Relaxed point defects in AlLiZn6O8 (Pmn21)

Each is one defect in a periodic cell, named by the atoms that it adds and removes. Nearby atoms may have rearranged, and its site needn't be the most stable one. Unless it was free, the lattice is the bulk crystal's, which may come from another functional.

Li in place of one Zn atom (Al20Li21O160Zn119, charge -1), relaxed in r2SCAN+rVV10:
320
Lattice="6.3963 11.0045 -10.2331 6.3963 -11.0045 -10.2331 -6.3963 0 -15.3496" pbc="T T T"
Li 6.395 0.891 -33.284
O 4.924 -1.718 -31.287
O 6.393 0.759 -31.295
Zn 4.79 -3.595 -30.693
Al 6.39 -0.907 -30.704
Zn 4.792 1.732 -30.702
O 6.388 -0.913 -28.938
O 4.78 -3.614 -28.732
O 3.186 -0.768 -28.743
O 4.663 1.71 -28.727
O 3.197 4.574 -28.729
Li 6.392 0.883 -28.169
Zn 1.602 -7.396 -28.129
Zn 3.169 -4.555 -28.079
Zn 1.588 -1.761 -28.08
Zn 4.778 -1.742 -28.141
Al 3.193 0.891 -28.144
Zn 1.608 3.583 -28.137
Zn 4.792 3.584 -28.145
Zn 3.201 6.433 -28.144
O 3.202 0.905 -26.378
O 1.593 -7.405 -26.162
O 3.185 -4.541 -26.151
O 1.472 -1.708 -26.154
O 4.935 -1.714 -26.17
O 7.871 -1.714 -26.168
O 6.4 0.765 -26.181
O 1.598 3.605 -26.166
O 4.804 3.61 -26.172
O 3.2 6.46 -26.169
Zn 1.602 -9.267 -25.583
Zn 0.017 -6.388 -25.581
Zn 3.177 -6.382 -25.585
Li 1.593 -3.589 -25.574
Zn 4.753 -3.596 -25.586
Al 0.019 -0.917 -25.594
Li 3.166 -0.924 -25.614
Al 6.397 -0.904 -25.591
Li 9.594 -0.887 -25.609
Zn 1.597 1.717 -25.59
Zn 4.795 1.73 -25.59
Zn 7.997 1.737 -25.587
Zn 0 4.563 -25.58
Zn 3.202 4.576 -25.586
Zn 1.592 7.409 -25.583
O -0.01 -0.884 -23.82
O 6.401 -0.903 -23.823
O -0.003 10.097 -23.822
O 1.731 -9.299 -23.605
O -0.004 -6.472 -23.601
O 3.204 -6.44 -23.607
O 1.6 -3.609 -23.622
O 4.807 -3.61 -23.607
O 3.204 -0.753 -23.619
O 9.598 -0.758 -23.621
O 1.731 1.721 -23.61
O 4.67 1.721 -23.611
O 8.128 1.721 -23.609
O 0.001 4.545 -23.608
O 6.399 4.546 -23.614
O 3.202 4.581 -23.614
O 1.603 7.396 -23.611
Zn 0.03 -4.562 -23.073
Zn 3.17 -4.554 -23.074
Zn 1.595 -1.765 -23.085
Li -0.002 0.895 -23.054
Li 6.397 0.891 -23.054
Zn 1.607 -7.411 -23.032
Zn 6.394 -4.58 -23.033
Zn 4.793 -1.739 -23.042
Zn 7.995 -1.734 -23.035
Al 3.199 0.905 -23.031
Al 9.598 0.909 -23.03
Zn 1.609 3.592 -23.024
Zn 4.795 3.592 -23.027
Zn 8.006 3.599 -23.022
Zn -0.002 6.427 -23.025
Zn 3.202 6.438 -23.023
Zn 1.595 9.273 -23.028
O 3.2 0.916 -21.262
O 9.6 0.911 -21.263
O -1.602 -7.4 -21.05
O 1.593 -7.402 -21.053
O 4.799 -7.399 -21.055
O -0.008 -4.577 -21.074
O 6.402 -4.574 -21.061
O 3.203 -4.546 -21.07
O -1.474 -1.709 -21.054
O 1.467 -1.704 -21.071
O 4.932 -1.711 -21.059
O 7.869 -1.71 -21.057
O -0.006 0.773 -21.063
O 6.401 0.77 -21.065
O -1.601 3.618 -21.051
O 1.595 3.616 -21.051
O 4.804 3.616 -21.053
O 8 3.618 -21.051
O -0.005 6.431 -21.059
O 1.465 9.287 -21.051
O 3.198 6.466 -21.05
Zn 1.599 -9.272 -20.474
Zn -0.001 -6.426 -20.484
Zn 3.193 -6.417 -20.487
Zn 6.391 -6.431 -20.473
Zn -1.59 -3.591 -20.485
Zn 1.592 -3.586 -20.512
Zn 4.798 -3.592 -20.488
Zn 7.992 -3.587 -20.478
Al 0.002 -0.9 -20.485
Li 3.195 -0.891 -20.508
Al 6.397 -0.899 -20.479
Li 9.597 -0.886 -20.497
Zn -1.604 1.743 -20.467
Zn 1.599 1.736 -20.474
Zn 4.798 1.737 -20.472
Zn 8.005 1.741 -20.472
Zn -0.004 4.575 -20.459
Zn 3.199 4.582 -20.468
Zn 6.403 4.575 -20.464
Zn 1.585 7.411 -20.462
Zn 4.809 7.413 -20.465
O 0.001 -0.902 -18.713
O 6.396 -0.904 -18.713
O 1.727 -9.293 -18.494
O -0.004 -6.462 -18.502
O 6.393 -6.463 -18.501
O 3.194 -6.429 -18.51
O -1.604 -3.608 -18.505
O 1.601 -3.611 -18.523
O 4.793 -3.608 -18.512
O 7.999 -3.607 -18.509
O -3.2 -0.76 -18.507
O 3.2 -0.762 -18.512
O 9.595 -0.762 -18.512
O -1.734 1.724 -18.49
O 1.73 1.718 -18.495
O 4.666 1.717 -18.493
O 8.124 1.714 -18.494
O 11.062 1.714 -18.493
O -0.005 4.545 -18.489
O 6.392 4.543 -18.49
O -3.206 4.589 -18.5
O 3.195 4.577 -18.497
O 1.593 7.391 -18.493
O 4.792 7.393 -18.493
O 3.196 10.239 -18.503
Al 3.196 -10.103 -17.912
Zn 1.603 -7.412 -17.917
Zn 4.785 -7.409 -17.913
Zn 0.003 -4.576 -17.926
Zn 3.195 -4.567 -17.923
Zn 6.395 -4.577 -17.926
Zn -1.594 -1.732 -17.925
Zn 1.598 -1.741 -17.931
Zn 4.802 -1.738 -17.918
Zn 7.992 -1.734 -17.921
Zn 11.191 -1.734 -17.912
Al -3.201 0.906 -17.911
Li -0.004 0.894 -17.94
Al 3.197 0.901 -17.916
Li 6.396 0.888 -17.935
Al 9.594 0.902 -17.916
Zn -1.624 3.607 -17.898
Zn 1.599 3.593 -17.907
Zn 4.786 3.592 -17.906
Zn 7.999 3.589 -17.907
Zn -0.022 6.43 -17.901
Zn 3.19 6.436 -17.904
Zn 6.398 6.424 -17.908
Zn 1.589 9.268 -17.912
Zn 4.798 9.269 -17.911
O 3.2 -10.095 -16.145
O -3.199 0.9 -16.145
O 3.195 0.906 -16.149
O 9.593 0.902 -16.149
O 0.006 -4.573 -15.951
O 6.397 -4.574 -15.963
O 9.594 -4.542 -15.955
O 7.863 -1.713 -15.952
O 1.599 -7.393 -15.942
O 4.801 -7.389 -15.942
O 3.203 -4.543 -15.948
O -4.928 -1.719 -15.934
O -1.466 -1.718 -15.942
O 1.471 -1.718 -15.948
O 4.93 -1.717 -15.943
O -0.002 0.762 -15.95
O 6.396 0.763 -15.949
O -1.609 3.609 -15.93
O 1.588 3.612 -15.935
O 4.795 3.608 -15.934
O 7.989 3.606 -15.935
O -0.005 6.438 -15.935
O 6.395 6.427 -15.937
O 3.198 6.463 -15.931
O 4.928 9.291 -15.933
Zn 4.797 -9.26 -15.353
Zn 0.003 -6.43 -15.355
Zn 3.2 -6.42 -15.352
Zn -1.588 -3.593 -15.356
Zn 1.603 -3.592 -15.354
Zn 7.989 -3.589 -15.358
Li -3.196 -0.893 -15.378
Al 0.004 -0.905 -15.363
Li 3.203 -0.894 -15.38
Al 6.399 -0.906 -15.356
Li 9.586 -0.897 -15.371
Zn -1.604 1.74 -15.355
Zn 1.597 1.736 -15.356
Zn 4.795 1.729 -15.354
Zn 7.999 1.729 -15.352
Zn -0.019 4.58 -15.355
Zn 3.19 4.58 -15.352
Zn 9.593 4.577 -15.351
Zn 6.395 -6.42 -15.341
Zn 4.813 -3.594 -15.347
Zn 6.394 4.567 -15.346
Zn 1.583 7.412 -15.349
Zn 4.804 7.415 -15.348
O 0.007 -0.911 -13.595
O 6.402 -0.913 -13.595
O 4.668 -9.279 -13.377
O 3.2 -6.425 -13.384
O 6.397 -6.449 -13.379
O -1.594 -3.612 -13.383
O 1.613 -3.613 -13.382
O 4.807 -3.611 -13.385
O 8 -3.606 -13.412
O -3.195 -0.77 -13.389
O 3.204 -0.766 -13.392
O -1.726 1.707 -13.375
O 1.73 1.713 -13.38
O 4.667 1.712 -13.377
O 8.124 1.712 -13.377
O 0.005 4.54 -13.38
O 6.397 4.54 -13.373
O 3.2 4.572 -13.383
O 1.61 7.394 -13.377
O 4.8 7.396 -13.377
O 7.998 7.397 -13.377
Zn 4.801 -7.397 -12.781
Zn 0.012 -4.578 -12.793
Zn 3.221 -4.566 -12.782
Zn -1.589 -1.736 -12.799
Zn 1.607 -1.737 -12.798
Zn 4.813 -1.74 -12.786
Al -3.196 0.897 -12.796
Li 0.003 0.886 -12.82
Al 3.199 0.898 -12.799
Li 6.398 0.874 -12.814
Zn -1.604 3.591 -12.798
Zn 1.603 3.588 -12.795
Zn 4.79 3.586 -12.789
Zn 3.203 6.43 -12.794
Zn 6.4 6.421 -12.793
Zn 4.801 9.273 -12.797
Zn 6.426 -4.56 -12.737
O -3.198 0.9 -11.028
O 3.193 0.909 -11.032
O 6.397 -10.245 -10.831
O 4.81 -7.392 -10.814
O 0.006 -4.571 -10.823
O 6.414 -4.566 -10.809
O 3.21 -4.532 -10.812
O -1.468 -1.717 -10.819
O 1.467 -1.714 -10.82
O 4.917 -1.702 -10.814
O -0.001 0.763 -10.83
O 6.387 0.767 -10.828
O 1.593 3.609 -10.824
O 4.798 3.608 -10.819
O 6.398 6.424 -10.824
O 3.202 6.459 -10.821
O 4.929 9.288 -10.82
Li -3.2 -0.894 -10.259
Li 3.202 -0.89 -10.258
Zn 4.804 -9.259 -10.238
Zn 3.216 -6.412 -10.237
Zn 1.61 -3.589 -10.231
Zn 4.861 -3.591 -10.235
Al 0 -0.903 -10.239
Zn -1.603 1.735 -10.238
Zn 1.6 1.735 -10.238
Zn 4.797 1.726 -10.235
Zn 3.194 4.576 -10.238
Zn 4.806 7.412 -10.237
Al 6.397 10.102 -10.239
O -0.002 -0.907 -8.471
O 3.191 -6.433 -8.265
O 1.598 -3.609 -8.258
O 4.784 -3.608 -8.255
O 3.193 -0.757 -8.27
O -1.732 1.714 -8.26
O 1.725 1.719 -8.261
O 4.659 1.724 -8.257
O 3.194 4.575 -8.272
O 4.796 7.397 -8.268
Zn 4.792 -7.411 -7.677
Zn 3.203 -4.573 -7.678
Zn 1.602 -1.733 -7.68
Zn 4.807 -1.734 -7.692
Li -0.001 0.891 -7.7
Al 3.194 0.907 -7.678
Zn 1.6 3.595 -7.674
Zn 4.787 3.598 -7.671
Zn 3.196 6.433 -7.685
O 3.196 0.913 -5.911
O 3.192 -4.547 -5.7
O 1.467 -1.714 -5.701
O 0.001 0.768 -5.712
O 1.593 3.617 -5.706
Zn 1.595 -3.59 -5.118
Al 0.001 -0.898 -5.123
Li 3.199 -0.886 -5.146
Zn 1.603 1.746 -5.117
Zn 3.191 4.593 -5.109
O 0.001 -0.901 -3.355
O 1.73 1.723 -3.141
Zn 1.598 -1.731 -2.562
Li 0.001 0.899 -2.584
